Relaxed structures: Imm2 Cu2SnTe3(010) on P4/mmm Ba2Nb5O9(001)

2 cells of Cu2SnTe3(010) on 3 of Ba2Nb5O9(001), with [100] along [100]; the film is strained by +3.5% and −4.2% in the plane and −0.3% along its normal. The learned potential PET-MAD placed the film on the substrate, for up to three pairs of terminations. DFT then relaxed up to 6 Å on each side of the interface, with the rest of the substrate held and the rest of the film rigid, and the same atoms of each slab alone.

The interface (6 Ba, 8 Cu, 15 Nb, 27 O, 4 Sn and 12 Te atoms), relaxed in r2SCAN+rVV10:
72
Lattice="4.1681 0 0 0 12.5041 0 0 0 38.4" pbc="T T F"
O 2.082 0.002 6.994
O 0.001 2.089 6.996
O 2.082 4.17 6.994
O 0.001 6.257 6.996
O 2.082 8.338 6.994
O 0.001 10.425 6.996
Nb 2.091 2.091 7.111
Nb 2.091 6.259 7.111
Nb 2.091 10.427 7.111
Nb 0.001 2.083 9.05
Nb 2.087 4.161 9.051
Nb 0.001 6.251 9.05
Nb 2.087 8.329 9.051
Nb 0.001 10.419 9.05
Nb 2.087 12.497 9.051
O 0.002 -0.001 9.157
O 0.002 4.167 9.157
O 0.002 8.335 9.157
Nb 2.086 2.085 11.11
Nb 2.086 6.253 11.11
Nb 2.086 10.421 11.11
O 2.084 0 11.221
O 0 2.084 11.221
O 2.084 4.168 11.221
O 0 6.252 11.221
O 2.084 8.336 11.221
O 0 10.42 11.221
Ba 0.002 0.014 13.151
O 2.085 2.06 13.215
Ba 0.002 4.192 13.159
O 2.086 6.255 13.239
Ba 0.002 8.356 13.158
O 2.086 10.386 13.241
O 2.087 0.005 15.149
O 0.001 2.107 15.209
Nb 2.088 2.139 15.212
O 2.087 4.131 15.154
O 0.003 6.288 15.228
Nb 2.088 6.297 15.247
O 0.002 10.46 15.231
O 2.087 8.341 15.299
Nb 2.087 10.477 15.252
O 2.082 1.952 17.098
O 2.087 5.983 17.091
O 2.085 10.556 17.146
Ba 0.003 0.092 17.269
Ba 0.006 8.439 17.304
Ba 0.006 4.278 17.407
Te 2.091 7.708 19.917
Te 2.106 2.488 20.095
Cu 0.022 1.253 20.827
Cu 0.007 6.734 20.764
Sn 2.113 9.905 22.31
Te 0.029 11.971 22.579
Sn 2.105 3.587 22.721
Te 0.02 5.49 22.887
Te 2.106 8.468 24.85
Cu 0.025 0.638 24.862
Te 2.109 2.043 25.019
Cu 0.021 7.032 24.961
Te 0.022 5.209 26.766
Te 0.022 11.461 26.766
Cu 2.107 3.762 26.894
Cu 2.107 10.014 26.894
Sn 0.035 0.45 29.121
Te 2.115 2.37 29.058
Sn 0.035 6.702 29.121
Te 2.115 8.622 29.058
Cu 2.104 4.219 30.75
Cu 2.104 10.471 30.75
Te 0.02 5.378 31.522
Te 0.02 11.63 31.522

The strained slab of Imm2 Cu2SnTe3(010) alone (8 Cu, 4 Sn and 12 Te atoms), relaxed in r2SCAN+rVV10:
24
Lattice="4.1681 0 0 0 12.5041 0 0 0 25.6" pbc="T T F"
Te 2.108 2.138 7.164
Te 2.108 8.391 7.164
Cu 0.025 1.005 7.947
Cu 0.024 7.257 7.947
Sn 2.109 3.485 9.554
Te 0.025 5.414 9.629
Sn 2.109 9.737 9.554
Te 0.025 11.666 9.629
Cu 0.023 0.547 11.79
Cu 0.023 6.8 11.79
Te 2.107 1.993 11.903
Te 2.107 8.245 11.903
Te 0.018 5.115 13.708
Te 0.018 11.367 13.708
Cu 2.104 3.668 13.835
Cu 2.104 9.92 13.835
Te 2.112 2.276 15.999
Te 2.112 8.528 15.999
Sn 0.031 0.356 16.062
Sn 0.031 6.608 16.062
Cu 2.1 4.125 17.691
Cu 2.1 10.377 17.691
Te 0.016 5.284 18.463
Te 0.016 11.536 18.463

The interface (6 Ba, 8 Cu, 15 Nb, 27 O, 4 Sn and 12 Te atoms), relaxed in r2SCAN+rVV10:
72
Lattice="4.1681 0 0 0 12.5041 0 0 0 38.4" pbc="T T F"
O 2.078 2.077 7.051
O 2.078 6.245 7.051
O 2.078 10.414 7.051
Ba 0.007 4.166 7.183
Ba 0.007 8.334 7.183
Ba 0.007 12.502 7.183
Nb 2.084 2.082 9.029
O 4.167 2.082 9.012
O 2.086 4.165 9.012
Nb 2.084 6.25 9.029
O 4.167 6.25 9.012
O 2.086 8.332 9.012
Nb 2.084 10.418 9.029
O 4.167 10.418 9.012
O 2.086 12.501 9.012
O 2.082 2.081 11.002
O 2.082 6.249 11.002
O 2.082 10.417 11.002
Ba 0.001 -0.001 11.152
Ba 0.001 4.167 11.152
Ba 0.001 8.335 11.152
O 2.084 0.002 13.031
O 0 2.084 13.027
O 2.084 4.166 13.02
O 0 6.254 13.036
O 2.084 8.339 13.019
O 0 10.425 13.039
Nb 2.084 2.082 13.165
Nb 2.084 6.251 13.157
Nb 2.084 10.425 13.163
O 0 0 15.118
O 0 4.17 15.103
O 0 8.338 15.106
Nb 0 2.083 15.177
Nb 2.084 4.175 15.169
Nb 0 6.254 15.187
Nb 2.084 8.338 15.166
Nb 0 10.422 15.196
Nb 2.084 12.502 15.188
O 0.002 2.104 17.212
Nb 2.085 2.106 17.206
O 2.084 4.19 17.208
Nb 2.084 6.247 17.162
O 0 6.256 17.231
O 2.084 8.316 17.191
O 0 10.406 17.236
Nb 2.084 10.428 17.208
O 2.084 12.494 17.232
Te 2.087 9.043 19.997
Te 2.112 2.034 20.062
Cu 0.003 7.797 20.624
Cu 0.029 1.004 20.856
Sn 2.082 3.987 22.271
Te 4.165 6.013 22.383
Sn 2.095 10.129 22.571
Te 0.012 12.011 22.786
Te 2.098 2.498 24.742
Cu 0.008 7.168 24.68
Cu 0.014 1.075 24.833
Te 2.092 8.59 24.867
Te 0.009 5.52 26.626
Te 0.009 11.772 26.626
Cu 2.095 4.073 26.754
Cu 2.095 10.325 26.754
Te 2.102 2.681 28.918
Te 2.102 8.933 28.918
Sn 0.022 0.761 28.981
Sn 0.022 7.013 28.981
Cu 2.091 4.53 30.61
Cu 2.091 10.782 30.61
Te 0.007 5.689 31.382
Te 0.007 11.941 31.382
